Relaxed structures from a DFT study of these cases:
- an O vacancy near the interface of amorphous Al2O3 on amorphous In3GaZn2O8
- an O vacancy with added 2 H near the interface of amorphous Al2O3 on amorphous In3GaZn2O8

They can include metastable forms and reference structures, such as a clean host or a free molecule. Learned potentials proposed many of the starting structures, and made any amorphous part.

A periodic cell (Al52Ga10H2In30O157Zn20, charge +2), relaxed in HSE06:
271
Lattice="11 0 0 0 11 0 0 0 26.1985" pbc="T T T"
In 8.306 3.494 0.255
H 0.634 8.417 0.337
O 7.455 9.442 0.273
O 0.931 7.491 0.383
O 5.608 7.014 0.487
O 0.044 10.248 0.486
In 2.601 3.715 0.638
Zn 6.788 0.172 0.836
Zn 3.583 0.329 0.788
O 9.207 5.223 0.915
Ga 5.754 5.167 1.033
In 3.579 7.421 1.036
O 5.961 3.144 1.11
In 9.294 9.253 1.191
O 3.877 5.173 1.407
In 0.055 5.902 1.483
Zn 0.018 2.34 1.663
O 9.143 2.322 1.679
O 3.134 9.588 1.673
O 3.258 2.025 1.919
Zn 1.276 10.093 1.977
O 1.01 4.007 2.166
O 9.483 7.513 2.335
O 5.693 0.111 2.427
O 0.817 0.874 2.74
O 6.508 5.649 2.731
Zn 8.432 5.746 2.654
O 8.73 10.584 2.692
In 5.317 2.141 2.783
O 3.873 7.284 3.056
Zn 4.145 5.194 3.413
Ga 2.349 1.577 3.538
Zn 8.824 2.745 3.512
O 0.625 6.537 3.478
In 4.221 9.468 3.525
O 0.216 9.457 3.605
Ga 10.155 0.008 3.801
O 7.112 1.968 3.931
O 9.459 4.549 3.948
Ga 10.22 7.735 4.062
O 6.098 8.933 4.149
O 4.722 3.529 4.174
In 7.179 10.718 4.193
O 3.518 0.357 4.295
In 0.665 4.439 4.282
Zn 2.337 7.111 4.302
O 10.001 1.607 4.639
In 6.465 6.927 4.586
O 2.667 5.283 4.801
O 1.78 2.647 4.906
O 8.561 7.207 4.954
O 2.953 8.714 5.18
Zn 1.2 9.493 5.367
O 8.976 10.26 5.479
In 6.301 2.93 5.608
O 6.889 5.037 5.646
O 10.878 8.077 5.827
O 6.381 0.494 6.009
In 8.985 4.992 6.03
Zn 4.337 0.524 6.057
In 3.116 3.936 6.249
O 0.122 4.904 6.222
O 5.128 6.921 6.202
In 9.15 1.13 6.513
Zn 1.164 1.631 6.554
O 4.52 2.411 6.591
O 8.086 2.996 6.752
In 8.952 8.439 6.814
O 1.139 10.686 6.834
Zn 0.393 6.591 7.068
In 3.906 8.267 7.092
Zn 5.87 5.501 7.29
O 10.597 2.139 7.485
O 9.37 6.425 7.602
O 4.331 10.288 7.578
O 2.137 2.846 7.764
O 1.807 7.788 7.823
O 7.207 8.752 7.877
In 6.456 10.768 8.021
O 4.179 4.73 8.051
Ga 0.955 9.498 8.204
O 8.383 0.565 8.395
In 4.011 2.535 8.698
O 10.204 9.123 8.722
O 5.965 1.728 8.927
In 7.762 2.816 8.858
O 6.822 4.865 8.893
In 0.365 3.025 9.144
Zn 8.654 5.612 9.225
O 4.407 8.011 9.167
O 9.421 3.857 9.714
Zn 2.256 7.532 9.789
In 6.572 8.119 9.784
O 1.853 9.643 9.811
In 3.993 10.073 9.853
O 3.33 1.029 9.954
In 4.79 5.245 10.024
O 6.109 10.138 10.133
In 9.259 0.132 10.219
O 10.918 1.285 10.297
Ga 10.138 8.083 10.304
O 1.811 3.812 10.38
O 8.493 7.219 10.369
Zn 1.581 0.452 10.646
O 0.505 6.933 10.588
O 4.59 3.291 10.698
Zn 5.93 1.686 10.933
O 7.956 1.708 10.883
O 3.19 6.361 11.029
O 5.988 6.541 11.104
O 9.841 9.533 11.495
Ga 2.963 2.876 11.579
In 1.392 5.382 11.825
In 9.169 3.018 11.887
O 3.722 9.544 12.017
Zn 7.828 6.455 12.133
O 2.106 1.393 12.284
In 4.471 7.495 12.289
O 10.838 4.008 12.377
O 7.906 4.582 12.594
O 5.358 1.225 12.694
O 6.207 8.539 12.749
O 2.892 4.203 12.842
Zn 5.521 10.335 12.82
O 10.02 1.429 13.29
Ga 9.915 8.989 13.289
O 8.691 7.611 13.489
Ga 0.839 1.474 13.57
In 2.473 9.464 13.679
O 0.621 8.434 13.765
O 0.84 5.725 13.953
O 3.411 7.537 14.024
Al 10.935 4.259 14.094
Ga 5.9 2.057 14.21
O 5.672 3.899 14.269
Al 7.517 4.241 14.28
O 7.707 2.437 14.449
Zn 3.854 4.524 14.372
O 1.401 0.023 14.573
In 7.12 8.503 14.605
O 0.924 2.935 14.7
O 6.356 10.454 14.691
O 9.429 9.959 14.817
Al 0.74 7.107 14.948
O 9.43 4.528 14.963
In 9.128 1.094 15.194
O 7.276 5.715 15.367
O 3.033 9.374 15.765
O 5.247 1.572 15.928
O 4.053 5.768 15.948
Al 8.98 5.954 15.938
O 10.196 7.263 15.864
Al 3.627 7.625 15.868
O 5.61 7.682 15.979
O 1.908 6.841 16.218
Al 6.145 0.063 16.299
O 3.001 3.526 16.289
Al 9.761 8.976 16.289
Al 1.81 10.558 16.28
Al 1.197 2.659 16.429
Al 5.777 5.859 16.411
O 8.073 8.505 16.622
O 10.37 2.087 16.667
Al 2.405 5.187 16.744
O 7.822 0.418 16.798
O 1.981 1.18 16.948
Al 4.547 2.875 16.944
O 0.278 9.741 16.942
O 0.659 4.264 17.136
O 5.744 4.181 17.24
O 5.49 9.855 17.418
Al 9.769 3.548 17.473
O 8.898 5.13 17.509
Al 6.54 8.287 17.493
O 8.042 2.873 17.893
O 3.843 7.742 17.916
O 6.655 6.405 17.974
Al 7.28 4.46 18.11
O 2.583 10.287 18.244
Al 7.921 1.208 18.364
O 4.205 2.033 18.44
Al 4.07 9.408 18.351
O 2.537 5.3 18.511
Al 2.538 1.165 18.735
Al 0.828 9.625 18.67
O 1.449 2.586 19.025
Al 2.702 6.96 19.001
Al 1.064 4.373 19.078
O 6.476 0.589 19.201
O 1.321 8.001 19.152
O 10.169 3.482 19.284
O 6.828 8.547 19.251
O 10.152 9.072 19.284
O 9.324 0.873 19.403
O 10.974 5.739 19.441
O 0.757 0.193 19.612
Al 10.878 1.844 19.614
Al 7.213 6.824 19.689
Al 5.072 1.533 19.925
O 7.515 4.75 19.88
Al 10.677 7.429 19.9
Al 9.402 5.059 20.04
O 8.912 6.834 20.132
O 4.532 9.365 20.16
Al 6.381 9.986 20.291
Al 9.495 10.332 20.28
O 3.385 0.895 20.405
O 3.341 6.804 20.656
O 5.875 6.364 20.805
O 5.917 2.833 20.915
O 1.683 4.452 21.055
O 7.976 10.204 21.084
Al 6.108 4.634 21.266
Al 4.827 7.754 21.305
O 5.571 0.355 21.431
O 0.367 1.864 21.378
Al 0.918 0.154 21.481
O 2.099 9.844 21.544
Al 3.805 10.506 21.488
O 0.345 7.293 21.566
O 9.741 4.736 21.804
Al 2.938 5.5 21.753
O 10.432 10.281 21.761
O 6.186 8.736 21.953
Al 1.361 3.059 22.106
Al 6.438 1.712 22.232
O 4.294 4.456 22.183
Al 1.771 8.198 22.33
Al 0.198 5.686 22.498
O 3.634 8.287 22.603
Al 7.601 9.451 22.616
O 8.141 2.065 22.758
O 7.176 4.683 22.758
Al 8.717 3.785 22.901
O 2.695 2.296 23.029
O 1.968 6.286 23.076
O 0.65 4.027 23.338
O 3.934 10.871 23.334
O 9.043 8.819 23.421
O 0.957 0.263 23.486
Al 4.093 3.278 23.489
Al 10.589 9.876 23.47
O 5.564 2.307 23.658
O 5.187 6.391 23.707
O 7.022 10.839 23.669
Al 2.563 0.749 23.949
O 0.847 8.597 23.878
O 10.567 6.308 24.128
Al 4.254 7.731 24.133
Al 8.29 1.013 24.24
Al 6.617 5.634 24.158
Al 5.353 10.672 24.36
Al 9.292 7.439 24.48
O 9.783 0.176 24.571
O 9.315 3.742 24.562
Al 1.299 6.89 24.808
O 7.616 6.998 24.769
O 5.329 8.975 24.851
Al 0.051 3.908 24.95
O 3.977 3.317 25.267
O 3.006 7.356 25.275
Al 0.383 0.582 25.462
O 6.547 4.501 25.507
O 2.214 0.58 25.634
O 7.441 1.717 25.613
Al 5.677 2.545 25.56
O 5.141 0.698 25.802
O 0.337 2.37 25.843
O 1.144 5.056 25.822
Al 6.588 8.11 25.781
H 9.704 8.096 25.894
